Relaxed structures: P3121 IrGe4(0001) on Pm-3m LaZn(111)

3 cells of IrGe4(0001) on 4 of LaZn(111), with [10-10] along [10-1]; the film is strained by −1.7% and −1.7% in the plane and +1.2% along its normal. The learned potential PET-MAD placed the film on the substrate, for up to three pairs of terminations. DFT then relaxed up to 6 Å on each side of the interface, with the rest of the substrate held and the rest of the film rigid, and the same atoms of each slab alone.

The interface (60 Ge, 15 Ir, 24 La and 24 Zn atoms), relaxed in r2SCAN+rVV10:
123
Lattice="10.5681 0 0 -5.2841 9.1523 0 0 0 40.32" pbc="T T F"
Zn -0.006 3.044 7.442
Zn 5.278 3.044 7.442
Zn -2.648 7.62 7.442
Zn 2.636 7.62 7.442
La 2.636 1.517 7.995
La 7.92 1.517 7.995
La -0.006 6.093 7.995
La 5.278 6.093 7.995
Zn 2.635 4.568 9.037
Zn 7.92 4.568 9.037
Zn -0.007 9.145 9.037
Zn 5.277 9.145 9.037
La -0.006 3.049 10.344
La 5.278 3.049 10.344
La -2.648 7.625 10.344
La 2.636 7.625 10.344
Zn 2.642 1.527 11.258
Zn 7.926 1.527 11.258
Zn 0 6.103 11.258
Zn 5.284 6.103 11.258
La 0 0 12.378
La 5.284 0 12.378
La -2.642 4.576 12.378
La 2.642 4.576 12.378
Zn 0 3.051 13.456
Zn 5.284 3.051 13.456
Zn -2.642 7.627 13.456
Zn 2.642 7.627 13.456
La 5.13 6.051 14.274
La 0.123 6.251 14.435
La 2.627 1.478 14.528
La 7.938 1.411 14.568
Zn -1.863 4.197 15.475
Zn 5.362 8.747 15.816
Zn 2.586 5.13 15.862
Zn 5.142 0.061 15.963
La 5.256 3.314 16.318
La -2.647 6.985 16.678
La 0.484 2.483 17.151
Zn 4.889 6.406 17.238
Zn 0.521 5.764 17.43
Zn 8.014 3.023 17.544
La 2.554 8.303 17.512
Zn 3.302 0.898 17.592
Ge -0.701 7.956 18.689
La 3.17 4.235 18.813
Ge 6.223 4.933 18.798
Ge 9.137 1.623 19.304
La 6.042 1.641 19.622
Ge 1.426 6.276 19.825
Ge 2.414 1.377 19.906
La -1.467 5.024 19.911
La 5.794 8.083 19.921
Ge 2.846 8.428 20.743
Ir 0.35 8.088 21.02
Ir 0.322 2.13 21.103
Ir 5.478 5.032 21.217
Ge 4.233 2.861 21.392
Ge -2.066 8.237 21.381
Ge 3.066 5.363 21.638
Ge 8.616 1.517 21.849
Ge -2.961 5.934 22.266
Ge -0.16 4.258 22.513
Ge 5.382 0.878 22.624
Ge 2.159 2.833 22.566
Ge 5.043 7.075 22.679
Ge 0.509 0.806 23.235
Ge 0.579 7.017 23.245
Ge 5.915 3.974 23.433
Ir -3.354 7.987 23.7
Ir 7.258 1.935 23.828
Ir 1.917 4.947 23.827
Ge 3.391 0.816 24.178
Ge -1.829 3.848 24.265
Ge 3.295 6.89 24.348
Ge 6.875 5.822 25.04
Ge -1.248 7.25 25.016
Ge 1.588 8.862 24.965
Ge 9.295 1.134 25.073
Ge 1.54 2.734 25.131
Ge 4.008 4.19 25.085
Ge 6.118 2.241 25.995
Ge 0.834 5.292 25.995
Ge -4.45 8.342 25.995
Ir 3.634 2.068 26.406
Ir -1.65 5.119 26.406
Ir 3.634 8.17 26.406
Ge -0.556 2.887 26.815
Ge 4.728 5.937 26.815
Ge -0.556 8.988 26.815
Ge 7.259 0.487 27.733
Ge 1.975 0.676 27.711
Ge 1.975 3.538 27.733
Ge 7.259 3.727 27.711
Ge -3.309 6.588 27.733
Ge 1.975 6.778 27.711
Ge 4.528 2.873 28.655
Ge -0.756 5.924 28.655
Ge 4.528 8.975 28.655
Ir 0.314 2.058 29.007
Ir 5.598 5.108 29.007
Ir 0.314 8.159 29.007
Ge 8.428 2.281 29.446
Ge 3.144 5.332 29.446
Ge -2.14 8.383 29.446
Ge 2.473 2.686 30.337
Ge -2.811 5.737 30.337
Ge 2.474 8.788 30.337
Ge 5.214 1.13 30.395
Ge -0.07 4.18 30.395
Ge 5.214 7.231 30.395
Ge 0.755 0.965 31.38
Ge 6.039 4.016 31.38
Ge 0.755 7.067 31.38
Ir 7.284 1.835 31.52
Ir 2 4.886 31.52
Ir -3.284 7.936 31.52
Ge 3.394 0.712 32.189
Ge -1.89 3.763 32.189
Ge 3.394 6.814 32.189
Ge 2.048 2.848 32.9
Ge -3.236 5.899 32.9
Ge 2.048 8.95 32.9

The strained slab of P3121 IrGe4(0001) alone (60 Ge and 15 Ir atoms), relaxed in r2SCAN+rVV10:
75
Lattice="10.5681 0 0 -5.2841 9.1523 0 0 0 25.92" pbc="T T F"
Ge 2.467 1.364 6.597
Ge 7.751 4.415 6.597
Ge 2.467 7.466 6.597
Ge 4.535 2.865 7.179
Ge -0.749 5.915 7.178
Ge 4.535 8.966 7.178
Ir 0.376 1.92 7.76
Ir 5.66 4.971 7.76
Ir 0.376 8.022 7.76
Ge 8.559 2.425 8.073
Ge 3.275 5.476 8.073
Ge -2.009 8.527 8.073
Ge 5.339 1.114 8.828
Ge 2.475 2.832 8.838
Ge 0.055 4.165 8.828
Ge -2.809 5.883 8.838
Ge 5.339 7.216 8.828
Ge 2.475 8.934 8.838
Ge 0.605 0.866 9.905
Ge 5.889 3.917 9.905
Ge 0.605 6.967 9.905
Ir 7.292 1.877 10.238
Ir 2.008 4.928 10.238
Ir -3.276 7.979 10.238
Ge 3.375 0.949 10.585
Ge -1.909 3.999 10.585
Ge 3.375 7.05 10.585
Ge 1.571 2.758 11.547
Ge 6.856 5.808 11.547
Ge 1.571 8.859 11.547
Ge 9.292 1.148 11.583
Ge 4.008 4.199 11.583
Ge -1.276 7.25 11.583
Ge 6.142 2.221 12.454
Ge 0.858 5.272 12.454
Ge -4.426 8.323 12.454
Ir 3.658 2.049 12.865
Ir -1.626 5.099 12.865
Ir 3.658 8.15 12.865
Ge -0.531 2.867 13.274
Ge 4.753 5.918 13.274
Ge -0.531 8.968 13.274
Ge 7.284 0.467 14.192
Ge 2 0.656 14.17
Ge 2 3.518 14.192
Ge 7.284 3.707 14.17
Ge -3.284 6.569 14.192
Ge 2 6.758 14.17
Ge 4.553 2.853 15.114
Ge -0.732 5.904 15.114
Ge 4.552 8.955 15.114
Ir 0.339 2.038 15.466
Ir 5.623 5.088 15.466
Ir 0.339 8.139 15.466
Ge 8.453 2.261 15.905
Ge 3.169 5.312 15.905
Ge -2.115 8.363 15.905
Ge 2.498 2.666 16.796
Ge -2.786 5.717 16.796
Ge 2.498 8.768 16.796
Ge 5.238 1.11 16.854
Ge -0.046 4.16 16.854
Ge 5.238 7.211 16.854
Ge 0.779 0.945 17.839
Ge 6.063 3.996 17.839
Ge 0.779 7.047 17.839
Ir 7.308 1.815 17.98
Ir 2.024 4.866 17.98
Ir -3.26 7.916 17.98
Ge 3.419 0.692 18.648
Ge -1.865 3.743 18.648
Ge 3.419 6.794 18.648
Ge 2.073 2.828 19.359
Ge -3.211 5.879 19.359
Ge 2.073 8.93 19.359

The interface (60 Ge, 15 Ir, 24 La and 24 Zn atoms), relaxed in r2SCAN+rVV10:
123
Lattice="10.5681 0 0 -5.2841 9.1523 0 0 0 38.4" pbc="T T F"
Zn -0.006 3.044 6.657
Zn 5.278 3.044 6.657
Zn -2.648 7.62 6.657
Zn 2.636 7.62 6.657
La 2.636 1.517 7.21
La 7.92 1.517 7.21
La -0.006 6.093 7.21
La 5.278 6.093 7.21
Zn 2.635 4.568 8.253
Zn 7.92 4.568 8.253
Zn -0.007 9.145 8.253
Zn 5.277 9.145 8.253
La -0.006 3.049 9.559
La 5.278 3.049 9.559
La -2.648 7.625 9.559
La 2.636 7.625 9.559
Zn 2.642 1.527 10.473
Zn 7.926 1.527 10.473
Zn 0 6.103 10.473
Zn 5.284 6.103 10.473
La 0 0 11.593
La 5.284 0 11.593
La -2.642 4.576 11.593
La 2.642 4.576 11.593
Zn 0 3.051 12.672
Zn 5.284 3.051 12.672
Zn -2.642 7.627 12.672
Zn 2.642 7.627 12.672
La 7.945 1.484 13.53
La 5.237 6.088 13.631
La 2.592 1.545 13.873
La 0.091 6.071 13.902
Zn 0.017 9.125 14.7
Zn 7.939 4.381 14.812
Zn 5.077 9.002 14.841
La 0.413 3.171 15.649
Zn 2.938 4.932 15.599
La -2.603 7.467 15.749
La 5.333 2.856 16.04
Zn 8.239 1.759 16.385
Zn 5.244 6.164 16.555
La 2.323 8.027 16.607
Zn -0.015 5.959 17.278
Zn 2.853 2.567 17.581
La 0.25 0.767 17.868
La 7.901 4.214 18.021
Ge 6.567 1.273 18.418
Ge 6.365 6.926 18.637
Ge 0.405 3.693 18.752
La 3.317 5.464 18.839
La -1.301 8.797 18.763
Ir 4.841 2.618 19.665
Ir -0.349 5.742 19.886
Ir 4.754 8.428 19.9
Ge 2.358 8.664 20.044
Ge 2.387 2.338 20.117
Ge -2.755 5.744 20.442
Ge 7.058 3.239 20.881
Ge 1.619 0.046 21.007
Ge -0.795 1.524 21.07
Ge 1.711 6.36 21.157
Ge 4.594 4.383 21.398
Ge -0.802 7.657 21.447
Ge 4.992 1.187 21.73
Ge -0.138 4.361 21.949
Ge 4.899 7.065 21.902
Ir 1.256 2.307 22.426
Ir 1.297 8.49 22.46
Ir 6.598 5.372 22.563
Ge 7.921 1.399 22.752
Ge 2.664 4.282 22.912
Ge -2.691 7.415 22.934
Ge 0.853 0.147 23.689
Ge 3.336 1.559 23.68
Ge 6.152 3.178 23.715
Ge 0.889 6.257 23.727
Ge -1.918 4.61 23.762
Ge 3.319 7.695 23.76
Ge 0.137 2.694 24.649
Ge 5.42 5.748 24.71
Ge 0.142 8.825 24.66
Ir 8.242 2.491 25.065
Ir 2.958 5.542 25.065
Ir -2.326 8.592 25.065
Ge 9.336 0.258 25.474
Ge 4.052 3.309 25.474
Ge -1.232 6.36 25.474
Ge 1.286 0.95 26.373
Ge 6.591 1.105 26.38
Ge 6.57 4.001 26.373
Ge 1.307 4.156 26.38
Ge 1.286 7.052 26.373
Ge -3.977 7.206 26.38
Ge 3.814 0.258 27.316
Ge -1.47 3.308 27.316
Ge 3.814 6.359 27.316
Ir 4.934 2.492 27.665
Ir -0.35 5.542 27.665
Ir 4.934 8.593 27.665
Ge 2.489 2.72 28.092
Ge -2.795 5.771 28.092
Ge 2.489 8.822 28.092
Ge 1.72 0.125 29.024
Ge 7.004 3.176 29.024
Ge 1.72 6.227 29.024
Ge -0.752 1.581 29.078
Ge 4.532 4.631 29.078
Ge -0.752 7.682 29.078
Ge 5.266 1.259 29.922
Ge -0.018 4.31 29.922
Ge 5.266 7.361 29.922
Ir 1.377 2.281 30.193
Ir 6.662 5.332 30.193
Ir 1.378 8.383 30.193
Ge 7.968 1.286 30.873
Ge 2.684 4.337 30.873
Ge -2.6 7.387 30.873
Ge 1.364 0.343 31.787
Ge 3.602 2.053 31.773
Ge 6.648 3.393 31.787
Ge -1.682 5.104 31.773
Ge 1.364 6.444 31.787
Ge 3.602 8.155 31.773

The strained slab of P3121 IrGe4(0001) alone (60 Ge and 15 Ir atoms), relaxed in r2SCAN+rVV10:
75
Lattice="10.5681 0 0 -5.2841 9.1523 0 0 0 25.6" pbc="T T F"
Ge 5.751 0.142 6.737
Ge 0.467 3.192 6.737
Ge 5.752 6.243 6.737
Ge 2.685 2.267 7.245
Ir 5.049 2.402 7.176
Ge -2.599 5.318 7.246
Ir -0.235 5.453 7.176
Ge 2.685 8.369 7.245
Ir 5.049 8.503 7.176
Ge 1.933 0.088 8.046
Ge 7.217 3.139 8.046
Ge 1.933 6.19 8.046
Ge -0.6 1.493 8.252
Ge 4.684 4.544 8.252
Ge -0.6 7.594 8.252
Ge 5.229 1.361 9.314
Ge -0.055 4.412 9.314
Ge 5.229 7.462 9.314
Ir 1.381 2.395 9.543
Ir 6.665 5.445 9.543
Ir 1.381 8.496 9.543
Ge 8.098 1.395 9.888
Ge 2.814 4.446 9.888
Ge -2.47 7.497 9.888
Ge 1 0.189 10.778
Ge 6.284 3.24 10.778
Ge 1 6.29 10.778
Ge 3.35 1.622 10.89
Ge -1.934 4.673 10.89
Ge 3.35 7.724 10.89
Ge 0.217 2.701 11.773
Ge 5.501 5.752 11.773
Ge 0.217 8.803 11.773
Ir 8.322 2.521 12.159
Ir 3.038 5.572 12.159
Ir -2.246 8.622 12.159
Ge 9.416 0.288 12.568
Ge 4.132 3.339 12.568
Ge -1.152 6.39 12.568
Ge 1.366 0.98 13.467
Ge 6.671 1.135 13.474
Ge 6.65 4.031 13.467
Ge 1.387 4.186 13.474
Ge 1.366 7.082 13.467
Ge -3.897 7.236 13.474
Ge 3.894 0.287 14.41
Ge -1.39 3.338 14.41
Ge 3.894 6.389 14.41
Ir 5.014 2.522 14.759
Ir -0.27 5.572 14.759
Ir 5.014 8.623 14.759
Ge 2.569 2.75 15.186
Ge -2.715 5.801 15.186
Ge 2.569 8.852 15.186
Ge 1.8 0.155 16.118
Ge 7.084 3.206 16.118
Ge 1.8 6.257 16.118
Ge -0.672 1.611 16.172
Ge 4.612 4.661 16.172
Ge -0.672 7.712 16.172
Ge 5.346 1.289 17.017
Ge 0.062 4.34 17.017
Ge 5.346 7.391 17.017
Ir 1.457 2.311 17.288
Ir 6.741 5.362 17.288
Ir 1.457 8.413 17.288
Ge 8.048 1.316 17.967
Ge 2.764 4.366 17.967
Ge -2.52 7.417 17.967
Ge 1.444 0.373 18.881
Ge 3.682 2.083 18.868
Ge 6.728 3.423 18.881
Ge -1.602 5.134 18.868
Ge 1.444 6.474 18.881
Ge 3.682 8.184 18.868

The interface (60 Ge, 15 Ir, 24 La and 24 Zn atoms), relaxed in r2SCAN+rVV10:
123
Lattice="10.5681 0 0 -5.2841 9.1523 0 0 0 38.4" pbc="T T F"
La 2.635 4.564 6.769
La 7.92 4.564 6.769
La -0.007 9.14 6.769
La 5.277 9.14 6.769
Zn -0.006 3.041 7.663
Zn 5.278 3.041 7.663
Zn -2.648 7.617 7.663
Zn 2.636 7.617 7.663
La 2.64 1.522 8.778
La 7.924 1.522 8.778
La -0.002 6.099 8.778
La 5.282 6.099 8.778
Zn 5.281 -0.001 9.803
Zn 10.565 -0.001 9.803
Zn 2.639 4.576 9.803
Zn 7.923 4.576 9.803
La -0.007 3.049 10.907
La 5.277 3.049 10.907
La -2.649 7.625 10.907
La 2.635 7.625 10.907
Zn 2.642 1.525 11.956
Zn 7.926 1.525 11.956
Zn 0 6.101 11.956
Zn 5.284 6.101 11.956
La 0 0 13.034
La 5.284 0 13.034
La -2.642 4.576 13.034
La 2.642 4.576 13.034
Zn 0.037 3.01 14.069
Zn -2.504 7.539 14.111
Zn 2.492 7.604 14.129
Zn 5.255 3.331 14.826
La 5.225 6.496 14.877
La 2.753 1.427 15.128
La 7.788 1.375 15.143
La 0.198 6.097 15.408
Zn 7.381 4.413 15.985
Zn 3.044 4.577 16.108
Zn 0.17 0.147 16.367
Zn 0.227 9.037 16.844
La -0.393 3.229 17.263
Zn 5.207 5.282 17.449
La -2.739 7.12 17.592
La 3.143 7.559 17.929
Zn 2.012 0.944 18.178
Zn 7.463 1.36 18.283
La 4.512 2.542 18.427
Zn 2.002 4.649 18.403
Ge 7.444 3.907 18.484
Ge 0.119 6.486 18.807
Ge -0.272 0.485 19.125
Ir 0.791 8.805 19.624
Ir 6.147 5.617 19.733
Ir 0.918 2.625 19.793
Ge -1.704 8.864 19.953
Ge 3.762 5.445 20.066
Ge -1.486 2.819 20.201
Ge 8.206 0.249 20.823
Ge -2.265 6.426 20.752
Ge 0.527 4.85 20.889
Ge 5.788 7.736 20.947
Ge 3.005 3.254 20.98
Ge 5.737 1.623 21.162
Ge 6.352 4.391 21.837
Ge 1.064 7.489 21.768
Ge 1.117 1.384 21.931
Ir 7.838 2.401 22.3
Ir 2.527 5.468 22.312
Ir -2.771 8.499 22.288
Ge -1.37 4.54 22.598
Ge 3.879 7.543 22.612
Ge 3.954 1.291 22.782
Ge -3.18 6.312 23.524
Ge 7.385 0.213 23.564
Ge -0.732 1.649 23.621
Ge 2.127 3.266 23.559
Ge 4.558 4.701 23.595
Ge -0.718 7.731 23.565
Ge 6.658 2.771 24.499
Ge 1.372 5.806 24.5
Ge -3.921 8.854 24.494
Ir 4.187 2.556 24.899
Ir -1.097 5.606 24.899
Ir 4.187 8.657 24.899
Ge 5.282 0.323 25.308
Ge -0.002 3.374 25.308
Ge 5.282 6.425 25.308
Ge 7.8 1.015 26.207
Ge 2.537 1.17 26.214
Ge 2.516 4.066 26.207
Ge 7.821 4.22 26.214
Ge -2.768 7.117 26.207
Ge 2.537 7.271 26.214
Ge 10.328 0.322 27.15
Ge 5.044 3.373 27.15
Ge -0.24 6.424 27.15
Ir 0.88 2.556 27.5
Ir 6.164 5.607 27.5
Ir 0.88 8.658 27.5
Ge -1.565 2.785 27.926
Ge 3.719 5.836 27.926
Ge -1.565 8.886 27.926
Ge 8.234 0.19 28.858
Ge 5.762 1.645 28.912
Ge 2.95 3.241 28.858
Ge 0.478 4.696 28.912
Ge -2.334 6.292 28.858
Ge 5.762 7.747 28.912
Ge 1.211 1.324 29.757
Ge 6.495 4.375 29.757
Ge 1.211 7.426 29.757
Ir 7.891 2.346 30.028
Ir 2.607 5.397 30.028
Ir -2.677 8.448 30.028
Ge 3.914 1.35 30.707
Ge -1.37 4.401 30.707
Ge 3.914 7.452 30.707
Ge 7.877 0.408 31.621
Ge -0.452 2.118 31.608
Ge 2.593 3.458 31.621
Ge 4.832 5.169 31.608
Ge -2.691 6.509 31.621
Ge -0.452 8.219 31.608
